Relaxed point defects in Ag3YSi2O7 (P63/m)

Each is one defect in a periodic cell, named by the atoms that it adds and removes. Nearby atoms may have rearranged, and its site needn't be the most stable one. Unless it was free, the lattice is the bulk crystal's, which may come from another functional.

One O vacancy (Ag18O41Si12Y6), relaxed in r2SCAN:
77
Lattice="4.7262 8.186 0 4.7262 -8.186 0 0 0 -13.958" pbc="T T T"
Y 4.789 -2.75 -13.811
Ag 0.244 -0.158 -13.84
O 6.206 1.469 -12.996
O 5.261 4.611 -13.005
O 3.007 2.295 -12.947
Ag 7.984 -2.523 -12.708
Ag 3.104 0.002 -12.662
Ag 3.351 -5.508 -12.501
O 5.218 -0.974 -12.485
O 6.01 -3.927 -12.359
O 3.098 -3.191 -12.39
O 1.273 -1.208 -11.953
Si 6.271 0.168 -12.021
Si 1.808 2.784 -11.959
Si 6.29 5.371 -12.011
O 5.324 -6.491 -11.93
O 7.792 -0.388 -11.894
O 5.824 0.747 -10.535
O 5.988 4.806 -10.479
Y 4.742 -8.111 -10.445
Ag 4.7 -2.732 -10.433
O 2.451 2.873 -10.425
Ag 4.784 2.819 -10.307
O 5.211 -6.374 -9.049
O 1.217 -1.187 -8.988
O 7.746 -0.23 -8.991
Si 6.19 0.254 -8.989
Si 1.73 2.851 -8.921
Si 6.282 5.388 -8.944
O 5.172 -0.952 -8.618
O 6.004 -3.843 -8.49
O 3.073 -3.094 -8.528
Ag 3.071 0.077 -8.301
Ag 7.902 -2.407 -8.238
O 5.95 1.555 -8.061
O 5.181 4.661 -8.001
O 2.873 2.305 -7.9
Ag 3.921 -6.354 -7.295
Y 4.703 -2.56 -7.136
Ag 0.436 -0.626 -6.858
Y 4.732 2.879 -6.766
O 3.263 -1.192 -6.036
O 6.528 -1.836 -5.928
Ag 6.913 0.414 -5.855
Ag 6.25 -5.458 -5.667
O 3.386 4.209 -5.497
O 4.263 -4.083 -5.435
O 4.3 1.2 -5.306
Si 3.223 -5.331 -5.181
O 6.409 3.371 -5.196
Ag 1.623 -2.587 -4.981
Si 7.682 -2.504 -4.996
Si 3.233 0.035 -4.975
O 4.239 6.716 -4.863
O 1.69 0.571 -4.814
O 3.638 -5.896 -3.651
O 7.047 -2.631 -3.466
O 3.647 -0.644 -3.507
Ag 4.612 2.723 -3.504
Ag 4.516 -2.875 -3.432
Y 0.074 0.114 -3.29
Si 3.361 -5.558 -1.999
Si 7.825 -2.722 -2.004
Si 3.306 -0.157 -1.954
O 4.37 6.49 -2.035
Ag 1.64 -2.809 -1.914
O 1.78 0.408 -1.931
O 6.568 3.099 -1.734
O 3.592 3.941 -1.726
O 4.414 -4.426 -1.474
O 4.368 0.971 -1.508
O 8.45 1.13 -1.482
Ag 6.452 -0.005 -1.181
Ag 1.68 2.6 -1.224
O 3.405 -1.516 -1.08
O 6.711 -2.265 -0.917
Y 4.845 2.77 -0.217

One Y vacancy (Ag18O42Si12Y5, net moment 1 μB), relaxed in r2SCAN:
77
Lattice="4.7262 8.186 0 4.7262 -8.186 0 0 0 -13.958" pbc="T T T"
O 5.933 1.098 -13.11
O 3.04 1.95 -12.978
O 6.529 4.249 -12.977
Ag 3.873 -4.177 -12.716
Ag 2.974 -0.385 -12.745
O 5.995 -4.208 -12.549
O 4.151 4.62 -12.514
Ag 7.138 -2.53 -12.347
O 5.403 -1.4 -12.111
Si 1.838 2.498 -12.063
O 5.288 -6.68 -12.028
O 1.078 -1.433 -11.987
O 7.788 -0.557 -12.008
Si 6.249 0.036 -11.987
Si 5.616 5.158 -11.998
Ag 4.227 -2.313 -10.498
Y 0.04 -0.036 -10.483
O 5.96 0.677 -10.502
O 2.42 2.712 -10.53
O 5.81 4.636 -10.44
Ag 4.703 2.591 -10.225
O 1.244 -1.283 -9.062
O 5.298 -6.551 -9.021
O 7.814 -0.429 -9.003
Si 1.786 2.721 -8.987
Si 6.26 5.307 -8.984
Si 6.289 0.13 -8.945
O 3.121 -3.188 -8.772
O 6.065 -3.972 -8.585
O 5.198 -0.993 -8.565
Ag 3.385 -5.618 -8.174
Ag 2.984 -0.064 -8.17
Ag 3.25 5.587 -8.164
O 6.136 1.458 -8.028
O 3.023 2.221 -8.047
O 5.327 4.583 -7.88
Y 4.804 -2.75 -7.177
Ag 0.035 -0.019 -6.994
Y 4.789 2.722 -6.732
O 4.273 -4.619 -6.069
O 6.618 -2.251 -5.985
O 3.403 -1.423 -6.035
Ag 1.62 2.639 -5.666
Ag 1.57 -2.705 -5.586
Ag 6.425 0.002 -5.608
O 4.343 0.988 -5.399
O 6.478 3.165 -5.303
O 3.524 3.947 -5.304
O 1.721 0.429 -5.095
O 8.299 1.183 -5.081
O 4.334 6.524 -5.068
Si 3.303 -5.394 -5.014
Si 7.809 -2.707 -4.973
Si 3.247 -0.15 -5.035
Y 0.082 0.002 -3.572
O 3.721 -4.927 -3.493
O 3.497 -0.658 -3.489
Ag 4.788 2.776 -3.484
O 7.257 -2.61 -3.424
O 1.697 0.717 -2.105
O 8.148 1.04 -2.053
O 4.646 6.495 -2.077
Si 3.268 -5.52 -2.023
Si 3.187 0.066 -2.044
Si 3.317 5.571 -1.972
O 4.336 1.172 -1.705
O 6.475 3.122 -1.69
O 3.668 4.037 -1.567
Ag 1.859 -2.817 -1.538
Ag 1.713 2.962 -1.501
Ag 6.168 -0.067 -1.426
Ag 4.876 -2.655 -1.158
O 4.325 -4.884 -0.955
O 7 -1.986 -0.889
O 3.228 -1.15 -0.949
Ag 4.864 -7.831 -0.122
Y 4.864 2.815 -0.069

One O vacancy (Ag18O41Si12Y6, charge +2), loosely relaxed in r2SCAN:
77
Lattice="-4.7262 -8.186 0 -9.4524 0 0 0 0 -13.958" pbc="T T T"
Y -4.58 -2.727 -13.886
Ag -5.9 -6.329 -13.269
O -8.072 -6.949 -13.071
O -8.878 -3.676 -13.099
O -11.257 -5.972 -12.962
Ag -6.349 -0.02 -12.683
Ag -1.573 -2.58 -12.59
O -3.469 -3.978 -12.391
O -4.344 -1.14 -12.279
Si -7.987 -8.133 -11.966
Si -12.438 -5.473 -11.963
O -8.289 -1.215 -11.983
O -4.201 -6.539 -11.876
Si -8.536 -2.768 -11.878
O -1.733 -0.538 -11.846
O -8.3 -7.45 -10.497
O -8.207 -3.487 -10.504
Y -4.786 -8.087 -10.353
O -11.783 -5.393 -10.444
Ag -4.012 -2.594 -10.401
Ag -9.509 -5.512 -10.099
O -8.297 -1.256 -9.081
Si -8.003 -7.968 -8.931
O -4.262 -6.445 -8.938
Si -12.46 -5.409 -8.913
Si -7.977 -2.837 -8.929
O -1.723 -0.277 -8.894
O -3.442 -3.888 -8.57
O -4.331 -0.953 -8.594
O -6.472 -3.194 -8.537
Ag -6.224 -5.497 -8.206
Ag -1.563 -2.437 -8.195
Ag -6.58 -0.026 -8.135
O -8.2 -6.649 -8.016
O -9.084 -3.622 -8.044
O -11.287 -5.942 -7.931
Y -4.773 -2.661 -7.204
Ag -4.903 -7.939 -6.923
Y -9.489 -5.398 -6.705
O -5.195 -4.495 -5.987
O -6.135 -1.325 -6.034
O -2.982 -2.145 -5.942
Ag -12.657 -5.553 -5.66
Ag -7.802 -8.08 -5.595
Ag -8.017 -2.592 -5.625
O -10.765 -4.165 -5.35
O -9.892 -7.114 -5.272
O -7.767 -4.905 -5.335
O -5.948 -6.881 -4.971
Si -6.228 -5.275 -5.009
Si -1.762 -2.656 -4.999
O -9.974 -1.602 -5.006
Si -6.258 -0.09 -4.986
O -12.5 -7.699 -4.931
Ag -4.697 -2.713 -3.723
Y -4.717 -8.167 -3.53
Ag -9.528 -5.41 -3.503
O -5.852 -4.707 -3.484
O -2.4 -2.663 -3.452
O -5.952 -0.79 -3.496
O -12.495 -7.824 -1.968
O -5.881 -6.931 -2.021
Si -6.205 -5.341 -2.004
Si -1.66 -2.748 -1.976
O -9.864 -1.703 -2.031
Si -6.246 -0.215 -1.969
O -7.756 -5.052 -1.655
Ag -7.908 -2.778 -1.661
O -9.874 -7.269 -1.628
O -10.7 -4.272 -1.621
Ag -7.728 -8.155 -1.47
Ag -12.619 -5.654 -1.26
O -6.107 -1.493 -0.954
O -5.219 -4.579 -0.937
O -2.761 -2.201 -0.894
Y -9.437 -5.592 -0.269
Ag -9.096 -0.42 -0.127

One O vacancy (Ag18O41Si12Y6, charge +1, atomic moments summing to 0.7 μB), loosely relaxed in r2SCAN:
77
Lattice="-4.7262 -8.186 0 -9.4524 0 0 0 0 -13.958" pbc="T T T"
Y -4.76 -2.795 -13.725
O -8.109 -6.989 -13
O -9.06 -3.744 -12.896
Ag -6.277 -5.618 -12.758
Ag -1.639 -2.773 -12.535
O -4.274 -6.761 -12.434
O -6.473 -3.322 -12.351
O -11.113 -6.055 -12.313
O -3.527 -4.114 -12.289
O -4.28 -1.155 -12.145
Si -7.997 -2.963 -11.967
O -8.251 -1.346 -12.018
Ag -6.333 -0.145 -11.992
Si -7.917 -8.153 -11.89
Si -12.654 -5.643 -11.931
O -1.687 -0.579 -11.842
Y -9.38 -0.013 -10.656
Ag -9.648 -5.454 -10.473
O -8.182 -7.415 -10.423
O -8.337 -3.459 -10.413
Ag -5.001 -2.477 -10.414
O -3.446 -5.958 -10.251
O -8.135 -1.144 -9.127
Si -7.882 -2.766 -8.968
Si -7.744 -7.773 -8.857
O -1.442 -0.091 -8.909
Si -3.052 -5.281 -8.789
Ag -6.198 -0.031 -8.844
O -3.319 -3.705 -8.663
O -6.325 -3.121 -8.68
O -11.018 -5.832 -8.449
Ag -1.457 -2.378 -8.257
O -4.039 -0.724 -8.317
O -7.816 -6.394 -8.009
Ag -5.555 -5.763 -7.983
O -8.888 -3.39 -7.855
Y -4.743 -2.551 -7.163
Ag -9.473 -0.122 -6.887
Y -9.417 -5.329 -6.806
Ag -3.332 -5.73 -6.178
O -6.244 -1.334 -6.122
O -5.342 -4.415 -5.965
O -10.992 -4.177 -5.726
O -3.168 -2.074 -5.699
Ag -8.075 -2.568 -5.624
O -10.032 -7.093 -5.543
Ag -7.834 -8.016 -5.415
O -7.878 -4.955 -5.208
Si -6.345 -0.074 -5.109
O -12.614 -7.722 -5.018
O -5.949 -6.836 -4.959
Si -1.881 -2.777 -4.992
Si -6.299 -5.24 -4.928
O -10.091 -1.708 -4.949
O -5.93 -0.638 -3.595
Y -0.086 -0.035 -3.484
Ag -9.093 -6.019 -3.432
O -5.956 -4.665 -3.413
O -2.366 -3.06 -3.431
Ag -4.716 -2.645 -3.438
O -5.97 -6.947 -2.059
O -12.552 -7.879 -2.021
O -10.004 -1.762 -2.004
Si -6.279 -0.209 -2.018
Si -6.252 -5.352 -1.921
Si -1.779 -2.839 -1.898
O -9.971 -7.214 -1.595
O -7.788 -5.063 -1.472
Ag -12.649 -5.7 -1.382
Ag -7.697 -8.176 -1.258
O -10.82 -4.289 -1.315
Ag -8.021 -2.734 -1.314
O -6.07 -1.534 -1.102
O -2.994 -2.224 -1.001
O -5.186 -4.638 -0.929
Y -9.53 -5.583 -0.087
Ag -9.41 -0.406 -0.085

One Ag vacancy (Ag17O42Si12Y6, net moment 0.9 μB), relaxed in r2SCAN:
77
Lattice="4.7262 8.186 0 4.7262 -8.186 0 0 0 -13.958" pbc="T T T"
Ag 0 0 -13.94
Y 4.726 -2.729 -13.71
O 6.11 1.366 -13.037
O 2.854 2.211 -13.037
O 5.214 4.609 -13.037
Ag 3.243 -5.55 -12.639
Ag 7.912 -2.603 -12.639
Ag 3.024 -0.033 -12.639
O 6.003 -3.952 -12.288
O 3.028 -3.223 -12.288
O 5.147 -1.011 -12.288
O 5.196 -6.518 -11.965
O 1.209 -1.241 -11.965
O 7.773 -0.427 -11.965
Si 6.241 0.151 -11.959
Si 1.736 2.705 -11.959
Si 6.201 5.33 -11.959
Ag 4.726 -2.729 -10.469
Y 0 0 -10.469
O 5.959 0.768 -10.469
O 2.412 2.641 -10.469
O 5.808 4.776 -10.469
O 5.196 -6.518 -8.972
O 1.209 -1.241 -8.972
O 7.773 -0.427 -8.972
Si 6.241 0.151 -8.978
Si 1.736 2.705 -8.978
Si 6.201 5.33 -8.978
O 6.003 -3.952 -8.649
O 3.028 -3.223 -8.649
O 5.147 -1.011 -8.649
Ag 3.243 -5.55 -8.298
Ag 7.912 -2.603 -8.298
Ag 3.024 -0.033 -8.298
O 6.11 1.366 -7.9
O 2.854 2.211 -7.9
O 5.214 4.609 -7.9
Y 4.726 -2.729 -7.227
Ag 0 0 -6.997
Y 4.726 2.729 -6.789
O 4.245 -4.554 -6.016
O 6.548 -2.232 -6.016
O 3.386 -1.399 -6.016
Ag 6.47 0.043 -5.753
Ag 1.528 2.561 -5.753
Ag 6.18 5.582 -5.753
O 4.307 1.024 -5.334
O 6.411 3.218 -5.334
O 3.46 3.943 -5.334
Si 3.23 -5.324 -5.007
Si 7.722 -2.727 -5.007
Si 3.227 -0.135 -5.007
O 1.689 0.401 -4.976
O 8.261 1.262 -4.976
O 4.229 6.523 -4.976
O 3.597 -4.743 -3.49
Ag 4.726 -2.729 -3.49
O 7.035 -2.699 -3.49
O 3.546 -0.744 -3.49
Y 0 0 -3.49
Ag 4.726 2.729 -3.49
Si 3.23 -5.324 -1.972
Si 7.722 -2.727 -1.972
Si 3.227 -0.135 -1.972
O 1.689 0.401 -2.003
O 8.261 1.262 -2.003
O 4.229 6.523 -2.003
O 4.307 1.024 -1.645
O 6.411 3.218 -1.645
O 3.46 3.943 -1.645
Ag 6.47 0.043 -1.226
Ag 1.528 2.561 -1.226
Ag 6.18 5.582 -1.226
O 4.245 -4.554 -0.963
O 6.548 -2.232 -0.963
O 3.386 -1.399 -0.963
Y 4.726 2.729 -0.19
